Relaxed structures: P-3m1 La2O3(0001) on Ia-3 Lu2O3(110)

11 cells of La2O3(0001) on 2 of Lu2O3(110), with [5-4-10] along [001]; the film is strained by +3.8% and −2.6% in the plane and −0.5% along its normal. The learned potential PET-MAD placed the film on the substrate, for up to three pairs of terminations. DFT then relaxed up to 6 Å on each side of the interface, with the rest of the substrate held and the rest of the film rigid, and the same atoms of each slab alone.

The interface (66 La, 80 Lu and 219 O atoms), relaxed in r2SCAN+rVV10:
365
Lattice="5.9118 8.3605 0 -11.8235 8.3605 0 0 0 50.4" pbc="T T F"
O 0.826 4.126 7.594
O -2.13 12.486 7.594
O -8.106 10.649 7.678
O 0.762 10.649 7.678
O -2.43 5.718 7.816
O -6.493 6.754 7.835
O 2.374 6.754 7.835
Lu -7.642 8.573 7.824
Lu 1.225 8.573 7.824
O -5.386 14.079 7.816
Lu 1.488 2.146 7.998
Lu -4.407 6.322 8.035
Lu 4.46 6.322 8.035
Lu -1.467 10.507 7.998
O -0.664 1.874 8.186
Lu -1.201 4.028 8.176
O -9.637 8.367 8.218
O -0.769 8.367 8.218
O -3.62 10.235 8.186
Lu -4.157 12.388 8.176
Lu -7.2 5.172 9.266
Lu 1.668 5.172 9.266
O -3.788 7.588 9.548
O 5.08 7.588 9.548
O -4.957 5.049 9.577
Lu -1.661 7.018 9.596
O -6.746 9.131 9.605
O 2.121 9.131 9.605
O -7.913 13.41 9.577
Lu -4.617 15.379 9.596
Lu -7.57 11.251 9.681
Lu 1.298 11.251 9.681
O -2.498 3.281 9.844
O -0.438 5.22 9.833
O -5.454 11.641 9.844
O -3.393 13.58 9.833
Lu -1.642 1.225 9.94
O 1.997 2.998 9.876
Lu -4.598 9.585 9.94
O -0.959 11.359 9.876
O -9.585 8.261 11.196
O -0.718 8.261 11.196
O -6.9 6.208 11.274
O 1.968 6.208 11.274
Lu -4.64 6.411 11.323
Lu 4.228 6.411 11.323
O -0.435 2.232 11.469
Lu -1.466 4.191 11.54
O -3.391 10.593 11.469
Lu -4.421 12.552 11.54
O -2.509 6.129 11.615
Lu -7.395 8.357 11.555
Lu 1.472 8.357 11.555
O -5.465 14.489 11.615
Lu -10.138 10.319 11.768
Lu -1.271 10.319 11.768
O -7.888 10.516 11.775
O 0.979 10.516 11.775
O -5.194 8.432 11.88
O 3.674 8.432 11.88
Lu -10.15 7.177 13.126
Lu -1.282 7.177 13.126
O -2.507 3.132 13.202
O -4.941 5.407 13.21
O -5.463 11.492 13.202
O -7.896 13.767 13.21
O -0.449 5.082 13.287
O -3.405 13.442 13.287
Lu -1.282 1.322 13.366
O 1.985 3.361 13.445
Lu -7.194 5.503 13.366
Lu 1.674 5.503 13.366
Lu -4.238 9.683 13.366
O -0.971 11.721 13.445
O -8.035 7.595 13.522
O 0.832 7.595 13.522
O -10.991 9.131 13.53
O -2.123 9.131 13.53
Lu -4.63 3.274 13.606
Lu -7.586 11.634 13.606
Lu -1.674 4.319 14.936
O -2.252 6.504 14.941
O -5.079 8.356 14.856
O 3.788 8.356 14.856
Lu -4.63 12.679 14.936
O -5.208 14.865 14.941
O -8.164 10.13 15.091
O 0.703 10.13 15.091
Lu 1.478 2.09 15.176
Lu -4.434 6.27 15.176
Lu 4.434 6.27 15.176
Lu -1.478 10.451 15.176
O -0.704 2.41 15.261
O -3.659 10.771 15.261
O -6.615 6.037 15.411
O 2.252 6.037 15.411
Lu -7.194 8.222 15.416
Lu 1.674 8.222 15.416
O -3.788 4.185 15.496
O -6.744 12.545 15.496
Lu -1.282 0.906 16.746
Lu -4.238 9.267 16.746
O 2.123 3.41 16.822
O -0.832 4.946 16.83
O -0.832 11.77 16.822
O -3.788 13.306 16.83
O -10.852 9.18 16.907
O -1.985 9.18 16.907
Lu -1.674 7.038 16.986
Lu -7.586 11.219 16.986
Lu 1.282 11.219 16.986
Lu -4.63 15.399 16.986
O -3.927 7.134 17.142
O 4.941 7.134 17.142
O -8.419 7.459 17.065
O 0.449 7.459 17.065
Lu -7.586 5.364 17.226
Lu 1.282 5.364 17.226
O -6.361 9.409 17.15
O 2.507 9.409 17.15
O -3.659 4.094 18.477
O -6.615 12.454 18.477
O -0.971 2.046 18.561
Lu 1.282 2.229 18.556
O -3.927 10.406 18.561
Lu -1.674 10.589 18.556
O -6.361 6.411 18.711
O 2.507 6.411 18.711
Lu -1.478 4.18 18.796
Lu -7.39 8.361 18.796
Lu 1.478 8.361 18.796
Lu -4.434 12.541 18.796
O -8.419 10.31 18.881
O 0.449 10.31 18.881
Lu -4.238 6.132 19.036
O -1.985 6.315 19.031
Lu -7.194 14.492 19.036
O -4.941 14.675 19.031
O 0.704 4.267 19.116
O -2.252 12.627 19.116
Lu -4.227 2.994 20.349
O -8.453 7.295 20.433
O 0.471 7.305 20.437
O -10.871 9.584 20.42
O -1.983 9.583 20.444
Lu -7.164 11.37 20.366
O 2.522 9.259 20.486
Lu -1.29 1.335 20.568
Lu -7.226 5.482 20.628
Lu 1.71 5.509 20.612
O -6.361 9.258 20.563
Lu -4.222 9.683 20.604
O -5.129 4.921 20.741
O -3.938 7.537 20.667
O 4.937 7.541 20.743
O -2.133 3.452 20.791
Lu -1.671 7.459 20.791
O -5.038 11.767 20.793
O -7.986 13.325 20.813
Lu -4.686 15.814 20.833
O 0.751 4.299 22.129
Lu -7.691 8.48 22.13
Lu 1.357 8.467 22.148
O 0.747 10.612 22.141
O -8.259 10.677 22.071
O -2.092 12.465 22.152
O -2.314 6.01 22.282
Lu 1.435 2.202 22.355
Lu -4.494 6.194 22.406
Lu -1.446 10.422 22.425
O -5.17 14.272 22.368
O -0.681 1.939 22.535
O -6.654 6.582 22.546
O 2.298 6.575 22.478
Lu -7.366 14.614 22.588
Lu -1.322 4.166 22.749
O -9.777 8.431 22.692
O -0.779 8.371 22.679
O -3.641 10.114 22.69
Lu -4.253 12.323 22.793
O -4.885 4.84 24.038
Lu 1.594 5.222 24.013
Lu -1.843 7.276 24.037
O 2.426 8.974 23.977
Lu -1.18 13.242 24.028
O -3.976 7.472 24.081
O -7.177 9.085 24.118
Lu 1.463 11.086 24.119
Lu -7.784 11.238 24.11
O -5.627 11.419 24.149
Lu -4.453 15.401 24.099
Lu -1.452 1.19 24.247
Lu -5.106 9.326 24.158
O -7.98 13.36 24.215
O 1.796 3.086 24.33
O -2.381 3.194 24.345
O 5.339 7.588 24.284
O -0.592 5.626 24.433
O -0.824 11.096 24.433
O -3.327 13.569 24.469
O -1.629 8.302 25.927
O -0.497 1.811 26.072
O -6.787 5.22 26.137
O 1.501 5.833 26.14
O -9.702 7.544 26.084
O -5.391 8.604 26.129
La -4.717 6.287 26.202
O 1.612 10.359 26.153
O -8.042 11.087 26.253
La 2.42 7.96 26.581
La -0.574 10.295 26.716
La 1.526 3.354 26.836
La -7.702 8.846 26.792
La -6.871 13.04 26.806
La -0.727 6.375 26.948
La -2.364 3.08 26.967
La -3.062 13.739 26.964
O -2.823 5.352 27.065
O 4.279 6.871 27.249
La -11.622 8.275 27.244
O -4.719 12.111 27.234
La -4.184 9.882 27.545
O 0.496 8.214 28.04
O -0.373 4.202 28.208
O -10.008 9.774 28.338
O -7.649 7.036 28.394
O 3.759 9.429 28.351
O -2.147 11.004 28.353
O 3.098 4.551 28.468
O -5.123 14.508 28.509
O -3.789 7.718 28.589
O -6.31 10.038 28.591
O -4.644 3.469 28.771
La -3.17 5.088 29.85
La 4.483 6.496 29.895
La 1.827 9.692 29.916
La -0.8 12.489 29.938
La -0.379 2.068 30.014
La 0.848 5.684 29.999
La -9.489 7.322 30.018
La -5.816 8.037 29.992
La -1.997 8.787 30.021
La -8.363 11.053 29.955
La -4.676 11.974 29.999
O -1.313 6.566 30.431
O 2.377 7.337 30.548
O -5.8 16.548 30.529
O -2.436 2.929 30.639
O -5.204 5.811 30.629
O -4.066 9.752 30.585
O -6.733 12.708 30.643
O -2.985 13.421 30.564
O 1.304 3.552 30.699
O -7.91 8.876 30.748
O -0.36 10.328 30.681
O -0.359 1.966 32.421
O -3.047 5.006 32.421
O 0.715 5.766 32.421
O 4.477 6.526 32.421
O -9.496 7.286 32.421
O -5.734 8.046 32.421
O -1.972 8.806 32.421
O 1.79 9.566 32.421
O -8.421 11.086 32.421
O -4.659 11.846 32.421
O -0.897 12.606 32.421
La -2.487 2.793 33.07
La 1.275 3.553 33.07
La -5.174 5.833 33.07
La -1.412 6.593 33.07
La 2.35 7.353 33.07
La -7.861 8.873 33.07
La -4.099 9.633 33.07
La -0.337 10.393 33.07
La -6.786 12.674 33.07
La -3.024 13.434 33.07
La -5.712 16.474 33.07
O -4.648 3.505 34.556
O -0.886 4.265 34.556
O 2.876 5.025 34.556
O -7.335 6.545 34.556
O -3.573 7.305 34.556
O 0.189 8.065 34.556
O 3.951 8.825 34.556
O -10.022 9.585 34.556
O -6.26 10.345 34.556
O -2.498 11.105 34.556
O -5.185 14.146 34.556
La -0.365 1.937 36.041
La -3.052 4.977 36.041
La 0.71 5.737 36.041
La 4.472 6.497 36.041
La -9.501 7.257 36.041
La -5.739 8.017 36.041
La -1.977 8.777 36.041
La 1.785 9.537 36.041
La -8.426 11.057 36.041
La -4.664 11.817 36.041
La -0.902 12.577 36.041
O -2.491 2.766 36.69
O 1.271 3.526 36.69
O -5.178 5.806 36.69
O -1.416 6.566 36.69
O 2.346 7.326 36.69
O -7.866 8.846 36.69
O -4.104 9.606 36.69
O -0.341 10.366 36.69
O -6.791 12.646 36.69
O -3.029 13.406 36.69
O -5.716 16.447 36.69
O -0.373 1.92 38.455
O -3.06 4.961 38.455
O 0.702 5.721 38.455
O 4.464 6.481 38.455
O -9.509 7.241 38.455
O -5.747 8.001 38.455
O -1.985 8.761 38.455
O 1.777 9.521 38.455
O -8.434 11.041 38.455
O -4.672 11.801 38.455
O -0.91 12.561 38.455
La -2.499 2.749 39.12
La 1.263 3.509 39.12
La -5.186 5.789 39.12
La -1.424 6.55 39.12
La 2.338 7.309 39.12
La -7.873 8.83 39.12
La -4.111 9.59 39.12
La -0.349 10.35 39.12
La -6.799 12.63 39.12
La -3.037 13.39 39.12
La -5.724 16.43 39.12
O -4.675 3.416 40.604
O -0.913 4.176 40.604
O 2.849 4.936 40.604
O -7.362 6.457 40.604
O -3.601 7.217 40.604
O 0.162 7.977 40.604
O 3.924 8.737 40.604
O -10.05 9.497 40.604
O -6.288 10.257 40.604
O -2.526 11.017 40.604
O -5.213 14.057 40.604
La -0.434 1.703 42.153
La -3.121 4.743 42.153
La 0.641 5.503 42.153
La 4.403 6.263 42.153
La -9.57 7.023 42.153
La -5.809 7.783 42.153
La -2.046 8.543 42.153
La 1.716 9.303 42.153
La -8.496 10.823 42.153
La -4.734 11.583 42.153
La -0.972 12.343 42.153
O -2.557 2.541 42.755
O 1.205 3.301 42.755
O -5.245 5.581 42.755
O -1.483 6.341 42.755
O 2.28 7.101 42.755
O -7.932 8.621 42.755
O -4.17 9.381 42.755
O -0.408 10.142 42.755
O -6.857 12.422 42.755
O -3.095 13.182 42.755
O -5.782 16.222 42.755

The strained slab of P-3m1 La2O3(0001) alone (66 La and 99 O atoms), relaxed in r2SCAN+rVV10:
165
Lattice="5.9118 8.3605 0 -11.8235 8.3605 0 0 0 30.24" pbc="T T F"
O -8.362 11.31 6.95
O -0.315 2.191 6.968
O -2.985 5.223 7.044
O 1.817 9.79 7.025
O -4.591 12.066 6.956
O -0.828 12.82 6.992
O 0.773 5.996 7.097
O -1.943 9.03 7.114
O 4.528 6.767 7.175
O -9.452 7.526 7.197
O -5.698 8.278 7.177
La -2.428 2.988 7.626
La 1.342 3.739 7.622
La -4.063 9.896 7.649
La -0.29 10.626 7.636
La -6.714 12.847 7.633
La -2.958 13.607 7.645
La -5.119 6.016 7.654
La -1.372 6.797 7.659
La 2.371 7.598 7.663
La -11.602 8.388 7.667
La -7.836 9.153 7.663
O -4.652 3.633 9.144
O 3.955 9.058 9.112
O -10.034 9.861 9.087
O -6.281 10.617 9.085
O -2.516 11.316 9.107
O -0.868 4.329 9.175
O 2.908 5.031 9.207
O -7.272 6.509 9.226
O -3.517 7.316 9.212
O 0.232 8.166 9.167
O -5.128 14.109 9.225
La -0.366 2.037 10.646
La -3.035 5.049 10.64
La 0.734 5.796 10.636
La 4.499 6.532 10.632
La -9.475 7.28 10.633
La -5.716 8.039 10.636
La -1.963 8.82 10.641
La 1.792 9.613 10.645
La -8.431 11.161 10.645
La -4.665 11.913 10.646
La -0.895 12.66 10.645
O -7.851 8.892 11.229
O -4.099 9.649 11.249
O -5.693 16.499 11.233
O -2.495 2.828 11.312
O 1.267 3.595 11.329
O -5.161 5.862 11.321
O -1.389 6.622 11.297
O 2.379 7.383 11.264
O -0.345 10.414 11.28
O -6.791 12.716 11.335
O -3.02 13.469 11.334
O -0.362 1.975 13.076
O -3.05 5.015 13.076
O 0.712 5.775 13.076
O 4.474 6.535 13.076
O -9.499 7.295 13.076
O -5.737 8.055 13.076
O -1.975 8.815 13.076
O 1.787 9.575 13.076
O -8.424 11.095 13.076
O -4.662 11.855 13.076
O -0.9 12.615 13.076
La -2.49 2.802 13.725
La 1.272 3.562 13.725
La -5.177 5.842 13.725
La -1.415 6.602 13.725
La 2.347 7.362 13.725
La -7.864 8.882 13.725
La -4.102 9.642 13.725
La -0.34 10.402 13.725
La -6.79 12.682 13.725
La -3.028 13.442 13.725
La -5.715 16.483 13.725
O -4.651 3.514 15.211
O -0.889 4.274 15.211
O 2.873 5.034 15.211
O -7.338 6.554 15.211
O -3.576 7.314 15.211
O 0.186 8.074 15.211
O 3.948 8.834 15.211
O -10.025 9.594 15.211
O -6.263 10.354 15.211
O -2.501 11.114 15.211
O -5.188 14.154 15.211
La -0.368 1.946 16.696
La -3.055 4.986 16.696
La 0.707 5.746 16.696
La 4.469 6.506 16.696
La -9.504 7.266 16.696
La -5.742 8.026 16.696
La -1.98 8.786 16.696
La 1.782 9.546 16.696
La -8.429 11.066 16.696
La -4.667 11.826 16.696
La -0.905 12.586 16.696
O -2.494 2.774 17.345
O 1.268 3.535 17.345
O -5.181 5.815 17.345
O -1.419 6.575 17.345
O 2.343 7.335 17.345
O -7.869 8.855 17.345
O -4.107 9.615 17.345
O -0.345 10.375 17.345
O -6.794 12.655 17.345
O -3.032 13.415 17.345
O -5.719 16.455 17.345
O -0.376 1.929 19.11
O -3.063 4.969 19.11
O 0.699 5.729 19.11
O 4.461 6.489 19.11
O -9.512 7.25 19.11
O -5.75 8.01 19.11
O -1.988 8.77 19.11
O 1.774 9.53 19.11
O -8.438 11.05 19.11
O -4.676 11.81 19.11
O -0.913 12.57 19.11
La -2.502 2.758 19.775
La 1.26 3.518 19.775
La -5.189 5.798 19.775
La -1.427 6.558 19.775
La 2.335 7.318 19.775
La -7.877 8.838 19.775
La -4.114 9.598 19.775
La -0.353 10.358 19.775
La -6.802 12.639 19.775
La -3.04 13.399 19.775
La -5.727 16.439 19.775
O -4.678 3.425 21.259
O -0.916 4.185 21.259
O 2.846 4.945 21.259
O -7.366 6.465 21.259
O -3.604 7.225 21.259
O 0.159 7.985 21.259
O 3.921 8.745 21.259
O -10.053 9.505 21.259
O -6.291 10.265 21.259
O -2.529 11.026 21.259
O -5.216 14.066 21.259
La -0.437 1.712 22.808
La -3.124 4.752 22.808
La 0.638 5.512 22.808
La 4.4 6.272 22.808
La -9.574 7.032 22.808
La -5.812 7.792 22.808
La -2.05 8.552 22.808
La 1.712 9.312 22.808
La -8.499 10.832 22.808
La -4.737 11.592 22.808
La -0.975 12.352 22.808
O -2.561 2.55 23.41
O 1.201 3.31 23.41
O -5.248 5.59 23.41
O -1.486 6.35 23.41
O 2.276 7.11 23.41
O -7.935 8.63 23.41
O -4.173 9.39 23.41
O -0.411 10.15 23.41
O -6.86 12.43 23.41
O -3.098 13.19 23.41
O -5.785 16.231 23.41

The interface (66 La, 80 Lu and 219 O atoms), relaxed in r2SCAN+rVV10:
365
Lattice="5.9118 8.3605 0 -11.8235 8.3605 0 0 0 50.4" pbc="T T F"
O -3.636 7.742 7.68
O 5.231 7.742 7.68
O -6.857 9.109 7.679
O 2.011 9.109 7.679
Lu 1.667 4.94 7.752
O -5.064 4.956 7.757
O -0.438 5.33 7.847
O -8.02 13.316 7.757
Lu -1.288 13.3 7.752
O -3.394 13.69 7.847
Lu -7.609 11.172 7.944
Lu 1.258 11.172 7.944
O 1.951 2.932 8.021
Lu -1.708 7.018 7.964
O -1.005 11.293 8.021
Lu -4.664 15.379 7.964
O -2.59 3.157 8.071
Lu -4.771 9.493 8.124
Lu 4.097 9.493 8.124
O -5.546 11.518 8.071
Lu -4.627 6.384 9.258
Lu 4.241 6.384 9.258
O -9.61 8.266 9.289
O -0.742 8.266 9.289
O -6.918 6.172 9.419
O 1.949 6.173 9.419
Lu -1.437 4.136 9.509
Lu -4.393 12.496 9.509
O -0.464 2.188 9.574
Lu -7.423 8.334 9.592
Lu 1.444 8.334 9.592
O -3.42 10.548 9.574
O -2.495 6.112 9.687
O -5.451 14.472 9.687
O -5.255 8.445 9.949
O 3.612 8.445 9.949
Lu -10.188 10.306 9.89
Lu -1.321 10.306 9.89
O -7.92 10.463 9.934
O 0.948 10.463 9.934
O -2.499 3.146 11.299
O -4.913 5.439 11.272
Lu -1.287 7.152 11.251
O -5.455 11.506 11.299
O -7.869 13.799 11.272
Lu -4.243 15.513 11.251
O -0.446 5.077 11.393
O -3.402 13.438 11.393
Lu -1.303 1.327 11.462
Lu -7.19 5.506 11.484
Lu 1.678 5.506 11.484
Lu -4.259 9.687 11.462
O 1.973 3.367 11.552
O -8.06 7.6 11.635
O 0.807 7.6 11.635
O -11.003 9.106 11.649
O -2.136 9.106 11.649
O -0.983 11.727 11.552
Lu -4.619 3.291 11.7
Lu -7.575 11.652 11.7
O -5.079 8.356 12.973
O 3.788 8.356 12.973
Lu -1.674 4.319 13.053
O -2.252 6.504 13.058
Lu -4.63 12.679 13.053
O -5.208 14.865 13.058
O -8.164 10.13 13.208
O 0.703 10.13 13.208
Lu 1.478 2.09 13.293
Lu -4.434 6.27 13.293
Lu 4.434 6.27 13.293
Lu -1.478 10.451 13.293
O -0.704 2.41 13.378
O -3.659 10.771 13.378
O -6.615 6.037 13.528
O 2.252 6.037 13.528
Lu -7.194 8.222 13.533
Lu 1.674 8.222 13.533
O -3.788 4.185 13.613
O -6.744 12.545 13.613
Lu -1.282 0.906 14.863
O 2.123 3.41 14.939
O -0.832 4.946 14.947
Lu -4.238 9.267 14.863
O -0.832 11.77 14.939
O -3.788 13.306 14.947
O -10.852 9.18 15.024
O -1.985 9.18 15.024
Lu -1.674 7.038 15.103
Lu -7.586 11.219 15.103
Lu 1.282 11.219 15.103
Lu -4.63 15.399 15.103
O -8.419 7.459 15.182
O 0.449 7.459 15.182
Lu -7.586 5.364 15.343
Lu 1.282 5.364 15.343
O -3.927 7.134 15.259
O 4.941 7.134 15.259
O -6.361 9.409 15.267
O 2.507 9.409 15.267
O -3.659 4.094 16.594
O -6.615 12.454 16.594
O -0.971 2.046 16.678
Lu 1.282 2.229 16.673
O -3.927 10.406 16.678
Lu -1.674 10.589 16.673
O -6.361 6.411 16.828
O 2.507 6.411 16.828
Lu -1.478 4.18 16.913
Lu -7.39 8.361 16.913
Lu 1.478 8.361 16.913
Lu -4.434 12.541 16.913
O -8.419 10.31 16.998
O 0.449 10.31 16.998
O -1.985 6.315 17.148
O -4.941 14.675 17.148
O 0.704 4.267 17.233
Lu -4.238 6.132 17.154
O -2.252 12.627 17.233
Lu -7.194 14.492 17.154
Lu -4.238 2.997 18.483
Lu -7.194 11.357 18.483
O -8.419 7.312 18.56
O 0.449 7.312 18.56
O -6.361 9.262 18.644
O 2.507 9.262 18.644
O -10.852 9.587 18.568
O -1.985 9.587 18.568
Lu -1.282 1.322 18.724
Lu -7.194 5.503 18.724
Lu 1.674 5.503 18.724
Lu -4.238 9.683 18.724
O -3.927 7.541 18.802
O 4.941 7.541 18.802
O -2.123 3.414 18.879
O -5.079 4.951 18.887
O -5.079 11.775 18.879
O -8.035 13.311 18.887
Lu -10.542 7.454 18.964
Lu -1.674 7.454 18.964
O 0.822 4.168 20.193
O -2.14 12.555 20.2
Lu -7.62 8.492 20.294
Lu 1.295 8.514 20.297
O -8.194 10.656 20.282
O 0.723 10.677 20.275
O -2.255 5.957 20.437
Lu 1.444 2.071 20.525
Lu -4.419 6.279 20.506
Lu 4.446 6.292 20.548
Lu -1.466 10.458 20.491
O -5.215 14.321 20.498
O -6.619 6.6 20.607
O 2.269 6.611 20.589
Lu -1.281 4.043 20.747
O -3.647 10.201 20.749
Lu -4.227 12.4 20.736
O -0.725 1.843 20.827
O -0.823 8.384 20.833
O -9.735 8.348 20.942
Lu -7.197 5.125 22.099
Lu 1.682 5.14 22.057
O -4.928 5.013 22.184
O -3.779 7.539 22.181
O -6.787 9.068 22.203
O 2.172 9.183 22.201
O -7.96 13.335 22.232
O 5.026 7.597 22.276
Lu -7.626 11.179 22.326
Lu 1.365 11.279 22.296
O -5.525 11.568 22.297
O -0.424 5.32 22.379
Lu -1.671 7.13 22.399
O -0.9 11.403 22.372
O 1.949 2.968 22.464
O -2.401 3.306 22.518
Lu -4.697 15.327 22.529
Lu -4.629 9.452 22.567
O -3.431 13.537 22.555
Lu -1.654 1.2 22.8
O 1.797 6.37 23.831
O -0.8 8.52 23.767
O -3.405 10.589 23.849
Lu -4.564 6.28 23.867
Lu 4.042 6.37 23.898
Lu -1.192 4.352 23.997
O -6.803 6.082 24.004
Lu -4.626 12.363 23.953
O -9.578 8.175 24.066
Lu -7.359 8.177 24.123
Lu 1.339 8.473 24.085
O -2.464 6.027 24.195
Lu -10.084 10.19 24.217
Lu -1.33 10.516 24.155
O -5.701 14.189 24.173
O 1.01 10.675 24.3
O -0.386 2.323 24.357
O -5.18 8.331 24.428
O -7.909 10.487 24.368
O 3.583 8.399 24.607
O -4.451 5.037 25.775
O -5.504 11.537 25.811
O -0.472 4.968 25.944
O 3.578 5.757 26.001
O -1.636 11.591 26.021
O -7.167 7.774 26.283
O 0.809 8.788 26.296
O -9.876 10.528 26.286
La 1.984 10.92 26.477
La -6.571 5.367 26.561
La -5.15 9.266 26.57
La -7.814 11.867 26.559
La -2.516 6.087 26.746
La 1.296 6.43 26.762
La 4.677 7.757 26.811
La -0.114 2.95 27.088
O -3.107 8.352 27.066
O -1.966 1.571 27.25
La -9.198 8.418 27.159
La -1.234 9.639 27.332
La -4.363 12.945 27.252
O -4.927 15.204 27.262
O -2.3 4.211 28.189
O -7.533 10.033 28.184
O 0.359 11.267 28.178
O 1.513 4.49 28.339
O -0.687 7.159 28.279
O -2.389 13.983 28.338
O 2.825 7.548 28.374
O -3.946 10.847 28.366
O -6.431 13.03 28.406
O 0.509 0.884 28.491
O -4.948 6.486 28.519
La -1.592 1.194 29.844
La -4.288 4.32 29.808
La -6.907 7.18 29.846
La -3.327 8.007 29.786
La -0.571 5.135 29.883
La 3.235 5.713 29.864
La 0.715 8.7 29.868
La -9.726 10.436 29.918
La -5.968 11.104 29.879
La -2.193 11.927 29.9
La -4.886 14.96 29.89
O -1.518 9.604 30.076
O -9.1 8.141 30.332
O -0.06 2.866 30.505
O 4.879 7.359 30.53
O -5.357 8.845 30.502
O 2.206 10.382 30.49
O -4.269 12.776 30.547
O -6.442 5.04 30.611
O -2.681 5.934 30.578
O 1.134 6.596 30.628
O -8.083 11.902 30.626
O -1.624 1.208 32.326
O -4.311 4.248 32.326
O -0.549 5.008 32.326
O 3.213 5.768 32.326
O -6.998 7.288 32.326
O -3.236 8.048 32.326
O 0.526 8.808 32.326
O -9.685 10.328 32.326
O -5.924 11.088 32.326
O -2.162 11.848 32.326
O -4.849 14.888 32.326
La 0.01 2.795 32.974
La -6.439 5.075 32.974
La -2.677 5.835 32.974
La 1.085 6.595 32.974
La 4.847 7.355 32.974
La -9.126 8.115 32.974
La -5.364 8.875 32.974
La -1.602 9.635 32.974
La 2.16 10.395 32.974
La -8.051 11.915 32.974
La -4.289 12.675 32.974
O -2.151 3.507 34.46
O 1.611 4.267 34.46
O -4.838 6.547 34.46
O -1.076 7.307 34.46
O 2.686 8.067 34.46
O -11.287 8.827 34.46
O -7.525 9.587 34.46
O -3.763 10.347 34.46
O -0.001 11.107 34.46
O -6.45 13.387 34.46
O -2.688 14.147 34.46
La -1.629 1.179 35.946
La -4.316 4.219 35.946
La -0.554 4.979 35.946
La 3.208 5.739 35.946
La -7.003 7.259 35.946
La -3.241 8.019 35.946
La 0.521 8.779 35.946
La -9.691 10.299 35.946
La -5.929 11.059 35.946
La -2.167 11.819 35.946
La -4.854 14.859 35.946
O 0.006 2.768 36.594
O -6.443 5.048 36.594
O -2.681 5.808 36.594
O 1.081 6.568 36.594
O 4.843 7.328 36.594
O -9.13 8.088 36.594
O -5.368 8.848 36.594
O -1.606 9.608 36.594
O 2.156 10.368 36.594
O -8.055 11.888 36.594
O -4.293 12.648 36.594
O -1.637 1.162 38.359
O -4.325 4.202 38.359
O -0.563 4.962 38.359
O 3.199 5.723 38.359
O -7.012 7.242 38.359
O -3.25 8.003 38.359
O 0.512 8.763 38.359
O -9.699 10.283 38.359
O -5.937 11.043 38.359
O -2.175 11.803 38.359
O -4.862 14.843 38.359
La -0.002 2.751 39.025
La -6.451 5.031 39.025
La -2.689 5.791 39.025
La 1.073 6.551 39.025
La 4.835 7.311 39.025
La -9.138 8.071 39.025
La -5.376 8.831 39.025
La -1.614 9.591 39.025
La 2.148 10.351 39.025
La -8.063 11.872 39.025
La -4.301 12.632 39.025
O -2.178 3.418 40.508
O 1.584 4.178 40.508
O -4.865 6.458 40.508
O -1.103 7.218 40.508
O 2.659 7.978 40.508
O -11.314 8.738 40.508
O -7.552 9.498 40.508
O -3.79 10.258 40.508
O -0.028 11.019 40.508
O -6.477 13.299 40.508
O -2.715 14.059 40.508
La -4.386 3.985 42.057
La -0.624 4.745 42.057
La 3.138 5.505 42.057
La -7.073 7.025 42.057
La -3.311 7.785 42.057
La 0.451 8.545 42.057
La 4.213 9.305 42.057
La -9.76 10.065 42.057
La -5.998 10.825 42.057
La -2.236 11.585 42.057
La -4.923 14.625 42.057
O -0.06 2.543 42.66
O -6.509 4.823 42.66
O -2.747 5.583 42.66
O 1.015 6.343 42.66
O 4.777 7.103 42.66
O -9.196 7.863 42.66
O -5.434 8.623 42.66
O -1.672 9.383 42.66
O 2.09 10.143 42.66
O -8.121 11.663 42.66
O -4.359 12.423 42.66
